Relaxed structures from a DFT study of acetylacetone (enol) adsorbed on Ru(0001), with a quarter layer of O in hcp hollows (2×2)

They can include metastable forms and reference structures, such as a clean host or a free molecule. Learned potentials proposed many of the starting structures, and made any amorphous part.

A slab (C5H8O6Ru64), relaxed in r2SCAN+rVV10 with the first 32 atoms held:
83
Lattice="10.788 0 0 -5.394 9.3427 0 0 0 28" pbc="T T F"
Ru 0 1.557 5
Ru 2.697 1.557 5
Ru 5.394 1.557 5
Ru 8.091 1.557 5
Ru -1.349 3.893 5
Ru 1.349 3.893 5
Ru 4.045 3.893 5
Ru 6.743 3.893 5
Ru -2.697 6.229 5
Ru 0 6.229 5
Ru 2.697 6.229 5
Ru 5.394 6.229 5
Ru -4.045 8.564 5
Ru -1.349 8.564 5
Ru 1.349 8.564 5
Ru 4.045 8.564 5
Ru 1.349 0.779 7.126
Ru 4.045 0.779 7.126
Ru 6.743 0.779 7.126
Ru 9.44 0.779 7.126
Ru 0 3.114 7.126
Ru 2.697 3.114 7.126
Ru 5.394 3.114 7.126
Ru 8.091 3.114 7.126
Ru -1.349 5.45 7.126
Ru 1.349 5.45 7.126
Ru 4.045 5.45 7.126
Ru 6.743 5.45 7.126
Ru -2.697 7.786 7.126
Ru 0 7.786 7.126
Ru 2.697 7.786 7.126
Ru 5.394 7.786 7.126
Ru 0.006 1.554 9.214
Ru 5.402 1.553 9.214
Ru -2.69 6.224 9.21
Ru 2.703 6.225 9.217
Ru 2.704 1.539 9.274
Ru 8.096 1.527 9.271
Ru -1.321 3.904 9.272
Ru 1.331 3.906 9.274
Ru 4.064 3.898 9.279
Ru 6.719 3.908 9.265
Ru 0.005 6.199 9.274
Ru 5.4 6.2 9.268
Ru -4.017 8.57 9.267
Ru -1.373 8.578 9.269
Ru 1.376 8.576 9.271
Ru 4.02 8.58 9.267
Ru 1.427 0.713 11.337
Ru 2.699 3.111 11.338
Ru 8.09 3.114 11.265
Ru 5.408 3.199 11.348
Ru 0.001 7.787 11.267
Ru 5.392 7.785 11.264
Ru 3.976 0.72 11.353
Ru 6.826 0.732 11.367
Ru 9.363 0.736 11.363
Ru -0.012 3.208 11.352
Ru -1.268 5.403 11.363
Ru 1.265 5.417 11.359
Ru 4.133 5.415 11.35
Ru 6.667 5.406 11.358
Ru -2.699 7.871 11.361
Ru 2.697 7.879 11.363
O 0.02 1.563 12.49
O 5.39 1.556 12.501
O -2.695 6.225 12.5
O 2.698 6.23 12.496
O 2.55 2.812 13.486
H 5.043 3.951 13.93
H 1.393 1.468 14.07
H 3.727 5.067 14.255
C 3.229 3.026 14.537
C 4.202 4.149 14.607
O 1.325 0.832 14.818
H 4.588 4.287 15.615
C 3.073 2.19 15.675
C 2.195 1.138 15.755
H 3.708 2.377 16.528
H -3.051 8.549 16.59
C 2.128 0.224 16.923
H 1.115 0.22 17.33
H 2.836 0.509 17.697

A slab (C5H8O6Ru64), relaxed in r2SCAN+rVV10 with the first 32 atoms held:
83
Lattice="10.788 0 0 -5.394 9.3427 0 0 0 28" pbc="T T F"
Ru 0 1.557 5
Ru 2.697 1.557 5
Ru 5.394 1.557 5
Ru 8.091 1.557 5
Ru -1.349 3.893 5
Ru 1.349 3.893 5
Ru 4.045 3.893 5
Ru 6.743 3.893 5
Ru -2.697 6.229 5
Ru 0 6.229 5
Ru 2.697 6.229 5
Ru 5.394 6.229 5
Ru -4.045 8.564 5
Ru -1.349 8.564 5
Ru 1.349 8.564 5
Ru 4.045 8.564 5
Ru 1.349 0.779 7.126
Ru 4.045 0.779 7.126
Ru 6.743 0.779 7.126
Ru 9.44 0.779 7.126
Ru 0 3.114 7.126
Ru 2.697 3.114 7.126
Ru 5.394 3.114 7.126
Ru 8.091 3.114 7.126
Ru -1.349 5.45 7.126
Ru 1.349 5.45 7.126
Ru 4.045 5.45 7.126
Ru 6.743 5.45 7.126
Ru -2.697 7.786 7.126
Ru 0 7.786 7.126
Ru 2.697 7.786 7.126
Ru 5.394 7.786 7.126
Ru 0.007 1.552 9.214
Ru 5.401 1.553 9.216
Ru -2.691 6.225 9.211
Ru 2.704 6.226 9.215
Ru 2.704 1.535 9.277
Ru 8.097 1.526 9.27
Ru -1.325 3.907 9.267
Ru 1.335 3.904 9.272
Ru 4.063 3.898 9.279
Ru 6.719 3.908 9.264
Ru 0.004 6.2 9.272
Ru 5.4 6.2 9.269
Ru -4.018 8.574 9.272
Ru -1.373 8.579 9.27
Ru 1.377 8.574 9.271
Ru 4.021 8.579 9.267
Ru 2.695 3.118 11.34
Ru 8.089 3.113 11.264
Ru -0.017 3.204 11.335
Ru 5.408 3.197 11.347
Ru 0.001 7.787 11.267
Ru 5.393 7.785 11.265
Ru 1.433 0.715 11.354
Ru 3.975 0.722 11.359
Ru 6.832 0.727 11.364
Ru 9.364 0.734 11.364
Ru -1.266 5.401 11.362
Ru 1.264 5.418 11.354
Ru 4.134 5.414 11.351
Ru 6.667 5.406 11.358
Ru -2.698 7.868 11.362
Ru 2.698 7.871 11.366
O 5.402 1.546 12.496
O 0.023 1.559 12.49
O -2.692 6.221 12.5
O 2.701 6.216 12.501
O 2.364 3.124 13.485
H 4.563 4.74 13.932
H 0.615 2.739 14.085
H 4.927 3.048 14.229
C 2.896 3.572 14.546
C 4.348 3.897 14.6
O 0.054 2.953 14.864
H 4.667 4.156 15.608
C 2.114 3.776 15.713
C 0.771 3.508 15.814
H 2.604 4.198 16.579
H -0.832 4.503 16.762
C -0.025 3.817 17.029
H -0.494 2.904 17.402
H 0.587 4.262 17.809

A slab (C5H8O6Ru64), relaxed in r2SCAN+rVV10 with the first 32 atoms held:
83
Lattice="10.788 0 0 -5.394 9.3427 0 0 0 28" pbc="T T F"
Ru 0 1.557 5
Ru 2.697 1.557 5
Ru 5.394 1.557 5
Ru 8.091 1.557 5
Ru -1.349 3.893 5
Ru 1.349 3.893 5
Ru 4.045 3.893 5
Ru 6.743 3.893 5
Ru -2.697 6.229 5
Ru 0 6.229 5
Ru 2.697 6.229 5
Ru 5.394 6.229 5
Ru -4.045 8.564 5
Ru -1.349 8.564 5
Ru 1.349 8.564 5
Ru 4.045 8.564 5
Ru 1.349 0.779 7.126
Ru 4.045 0.779 7.126
Ru 6.743 0.779 7.126
Ru 9.44 0.779 7.126
Ru 0 3.114 7.126
Ru 2.697 3.114 7.126
Ru 5.394 3.114 7.126
Ru 8.091 3.114 7.126
Ru -1.349 5.45 7.126
Ru 1.349 5.45 7.126
Ru 4.045 5.45 7.126
Ru 6.743 5.45 7.126
Ru -2.697 7.786 7.126
Ru 0 7.786 7.126
Ru 2.697 7.786 7.126
Ru 5.394 7.786 7.126
Ru 5.399 1.544 9.191
Ru 0.01 1.557 9.21
Ru -2.7 6.221 9.246
Ru 2.693 6.229 9.22
Ru 2.703 1.546 9.283
Ru 8.1 1.535 9.263
Ru -1.315 3.901 9.276
Ru 1.337 3.896 9.287
Ru 4.073 3.888 9.268
Ru 6.721 3.898 9.268
Ru 0.002 6.194 9.266
Ru 5.402 6.202 9.257
Ru -4.013 8.577 9.271
Ru -1.376 8.566 9.259
Ru 1.381 8.572 9.252
Ru 4.026 8.584 9.258
Ru 3.969 0.707 11.332
Ru 6.838 0.722 11.336
Ru 8.1 3.108 11.272
Ru 1.256 5.41 11.346
Ru 4.124 5.451 11.336
Ru 0.003 7.787 11.255
Ru 5.398 7.818 11.255
Ru 2.699 7.896 11.332
Ru 1.431 0.738 11.362
Ru 9.368 0.743 11.353
Ru 2.728 3.13 11.366
Ru 5.41 3.143 11.399
Ru 0.001 3.202 11.368
Ru -1.268 5.399 11.366
Ru 6.653 5.441 11.395
Ru -2.699 7.875 11.362
O 5.413 1.392 12.488
O 0.005 1.554 12.511
O -2.655 6.243 12.506
O 2.632 6.294 12.453
O 5.101 5.234 13.179
C 5.076 3.847 13.376
C 3.696 3.293 13.609
H 3.641 2.212 13.7
H 7.106 3.834 14.085
H 3.689 5.579 14.342
C 6.129 3.441 14.383
C 2.745 3.954 14.38
H 1.389 2.305 14.502
H 6.189 2.36 14.482
H 0.635 3.908 14.584
O 2.904 5.193 14.793
C 1.504 3.317 14.883
H 5.879 3.875 15.359
H 1.53 3.308 15.976

A slab (C5H8O6Ru64), relaxed in r2SCAN+rVV10 with the first 32 atoms held:
83
Lattice="10.788 0 0 -5.394 9.3427 0 0 0 28" pbc="T T F"
Ru 0 1.557 5
Ru 2.697 1.557 5
Ru 5.394 1.557 5
Ru 8.091 1.557 5
Ru -1.349 3.893 5
Ru 1.349 3.893 5
Ru 4.045 3.893 5
Ru 6.743 3.893 5
Ru -2.697 6.229 5
Ru 0 6.229 5
Ru 2.697 6.229 5
Ru 5.394 6.229 5
Ru -4.045 8.564 5
Ru -1.349 8.564 5
Ru 1.349 8.564 5
Ru 4.045 8.564 5
Ru 1.349 0.779 7.126
Ru 4.045 0.779 7.126
Ru 6.743 0.779 7.126
Ru 9.44 0.779 7.126
Ru 0 3.114 7.126
Ru 2.697 3.114 7.126
Ru 5.394 3.114 7.126
Ru 8.091 3.114 7.126
Ru -1.349 5.45 7.126
Ru 1.349 5.45 7.126
Ru 4.045 5.45 7.126
Ru 6.743 5.45 7.126
Ru -2.697 7.786 7.126
Ru 0 7.786 7.126
Ru 2.697 7.786 7.126
Ru 5.394 7.786 7.126
Ru 0.008 1.553 9.214
Ru 5.4 1.554 9.214
Ru -2.691 6.224 9.217
Ru 2.704 6.224 9.21
Ru 2.703 1.527 9.271
Ru 8.099 1.538 9.274
Ru -1.33 3.898 9.278
Ru 1.325 3.908 9.265
Ru 4.074 3.904 9.272
Ru 6.725 3.905 9.274
Ru 0.006 6.199 9.268
Ru 5.399 6.199 9.274
Ru -4.017 8.575 9.271
Ru -1.374 8.58 9.267
Ru 1.377 8.569 9.267
Ru 4.021 8.577 9.268
Ru 6.82 0.713 11.336
Ru 2.696 3.113 11.265
Ru 8.094 3.11 11.337
Ru 0.015 3.198 11.348
Ru -0.002 7.785 11.264
Ru 5.395 7.787 11.267
Ru 1.432 0.732 11.367
Ru 3.969 0.735 11.364
Ru 9.37 0.72 11.352
Ru 5.382 3.208 11.353
Ru -1.261 5.415 11.35
Ru 1.273 5.406 11.358
Ru 4.126 5.403 11.363
Ru 6.66 5.416 11.359
Ru -2.697 7.878 11.363
Ru 2.696 7.871 11.361
O -0.004 1.555 12.501
O 5.414 1.562 12.491
O -2.694 6.228 12.497
O 2.7 6.225 12.501
O 7.961 2.805 13.489
H -0.31 3.941 13.926
H 6.857 1.437 14.05
H -1.642 5.033 14.268
C 8.679 2.979 14.521
C -1.154 4.117 14.607
O 6.821 0.753 14.758
C 8.587 2.082 15.618
H -0.766 4.243 15.616
C 7.73 1.01 15.672
H 2.572 8.376 16.365
H 9.258 2.231 16.451
C 7.735 0.019 16.776
H 1.345 9.297 17.219
H 8.465 0.272 17.54

A slab (C5H8O6Ru64), relaxed in rev-vdW-DF2 with the first 32 atoms held:
83
Lattice="10.8452 0 0 -5.4226 9.3922 0 0 0 28.1484" pbc="T T F"
Ru 0 1.565 5.027
Ru 2.711 1.565 5.027
Ru 5.423 1.565 5.027
Ru 8.134 1.565 5.027
Ru -1.356 3.914 5.027
Ru 1.356 3.914 5.027
Ru 4.066 3.914 5.027
Ru 6.779 3.914 5.027
Ru -2.711 6.262 5.027
Ru 0 6.262 5.027
Ru 2.711 6.262 5.027
Ru 5.423 6.262 5.027
Ru -4.066 8.609 5.027
Ru -1.356 8.609 5.027
Ru 1.356 8.609 5.027
Ru 4.066 8.609 5.027
Ru 1.356 0.783 7.164
Ru 4.066 0.783 7.164
Ru 6.779 0.783 7.164
Ru 9.49 0.783 7.164
Ru 0 3.131 7.164
Ru 2.711 3.131 7.164
Ru 5.423 3.131 7.164
Ru 8.134 3.131 7.164
Ru -1.356 5.479 7.164
Ru 1.356 5.479 7.164
Ru 4.066 5.479 7.164
Ru 6.779 5.479 7.164
Ru -2.711 7.827 7.164
Ru 0 7.827 7.164
Ru 2.711 7.827 7.164
Ru 5.423 7.827 7.164
Ru 2.717 1.546 9.326
Ru 8.139 1.537 9.316
Ru 0.007 1.56 9.264
Ru 5.429 1.561 9.266
Ru -1.334 3.927 9.313
Ru 1.344 3.923 9.321
Ru 4.081 3.919 9.328
Ru 6.756 3.927 9.31
Ru 0.003 6.235 9.319
Ru 5.427 6.235 9.315
Ru -2.705 6.259 9.262
Ru 2.717 6.259 9.265
Ru -4.041 8.62 9.319
Ru -1.379 8.624 9.317
Ru 1.382 8.619 9.317
Ru 4.044 8.623 9.314
Ru 8.132 3.129 11.325
Ru 0.001 7.828 11.329
Ru 5.421 7.826 11.327
Ru 1.438 0.719 11.413
Ru 3.999 0.727 11.418
Ru 6.866 0.732 11.422
Ru 9.415 0.74 11.422
Ru 2.71 3.135 11.41
Ru -0.019 3.218 11.393
Ru 5.437 3.211 11.403
Ru -1.275 5.431 11.421
Ru 1.273 5.449 11.414
Ru 4.154 5.446 11.41
Ru 6.704 5.437 11.417
Ru -2.713 7.907 11.421
Ru 2.712 7.91 11.425
O 0.021 1.568 12.554
O 5.431 1.554 12.562
O -2.707 6.254 12.567
O 2.715 6.251 12.567
O 2.383 3.142 13.567
H 4.658 4.634 13.945
H 0.661 2.779 14.172
H 4.973 2.953 14.387
C 2.946 3.555 14.639
C 4.407 3.851 14.684
O 0.094 2.96 14.971
H 4.728 4.181 15.679
C 2.179 3.734 15.827
C 0.829 3.476 15.941
H 2.691 4.124 16.704
H -0.755 4.468 16.952
C 0.049 3.75 17.18
H -0.436 2.825 17.528
H 0.682 4.155 17.976

A slab (C5H8O6Ru64), relaxed in vdW-DF2 with the first 32 atoms held:
83
Lattice="11.1785 0 0 -5.5893 9.6809 0 0 0 29.0136" pbc="T T F"
Ru 0 1.613 5.181
Ru 2.795 1.613 5.181
Ru 5.589 1.613 5.181
Ru 8.384 1.613 5.181
Ru -1.398 4.034 5.181
Ru 1.398 4.034 5.181
Ru 4.191 4.034 5.181
Ru 6.987 4.034 5.181
Ru -2.795 6.455 5.181
Ru 0 6.455 5.181
Ru 2.795 6.455 5.181
Ru 5.589 6.455 5.181
Ru -4.191 8.874 5.181
Ru -1.398 8.874 5.181
Ru 1.398 8.874 5.181
Ru 4.191 8.874 5.181
Ru 1.398 0.807 7.384
Ru 4.191 0.807 7.384
Ru 6.987 0.807 7.384
Ru 9.782 0.807 7.384
Ru 0 3.227 7.384
Ru 2.795 3.227 7.384
Ru 5.589 3.227 7.384
Ru 8.384 3.227 7.384
Ru -1.398 5.647 7.384
Ru 1.398 5.647 7.384
Ru 4.191 5.647 7.384
Ru 6.987 5.647 7.384
Ru -2.795 8.068 7.384
Ru 0 8.068 7.384
Ru 2.795 8.068 7.384
Ru 5.589 8.068 7.384
Ru 0.006 1.609 9.542
Ru 5.595 1.609 9.542
Ru -2.789 6.451 9.537
Ru 2.8 6.452 9.542
Ru 2.801 1.591 9.617
Ru 8.389 1.579 9.606
Ru -1.371 4.05 9.604
Ru 1.383 4.047 9.611
Ru 4.207 4.04 9.621
Ru 6.959 4.051 9.599
Ru 0.004 6.422 9.609
Ru 5.594 6.421 9.605
Ru -4.161 8.886 9.607
Ru -1.425 8.893 9.605
Ru 1.429 8.887 9.608
Ru 4.163 8.892 9.602
Ru 8.382 3.225 11.665
Ru -0.02 3.336 11.749
Ru 0.001 8.07 11.668
Ru 5.587 8.068 11.666
Ru 1.495 0.73 11.764
Ru 4.111 0.741 11.773
Ru 7.088 0.749 11.78
Ru 9.691 0.755 11.778
Ru 2.791 3.228 11.755
Ru 5.605 3.325 11.757
Ru -1.305 5.593 11.777
Ru 1.3 5.612 11.77
Ru 4.295 5.605 11.764
Ru 6.899 5.598 11.773
Ru -2.796 8.162 11.776
Ru 2.795 8.17 11.78
O 0.025 1.618 12.896
O 5.596 1.609 12.906
O -2.791 6.447 12.911
O 2.801 6.446 12.908
O 2.424 3.135 14.001
H 4.461 4.921 14.591
H 0.578 2.42 14.656
H 5.038 3.259 14.721
C 2.946 3.496 15.107
C 4.371 3.998 15.171
O 0.126 2.488 15.531
H 4.684 4.194 16.195
C 2.197 3.443 16.331
C 0.902 3.002 16.491
H 2.695 3.802 17.22
H -0.709 3.662 17.724
C 0.191 3.048 17.815
H -0.132 2.043 18.097
H 0.827 3.457 18.597
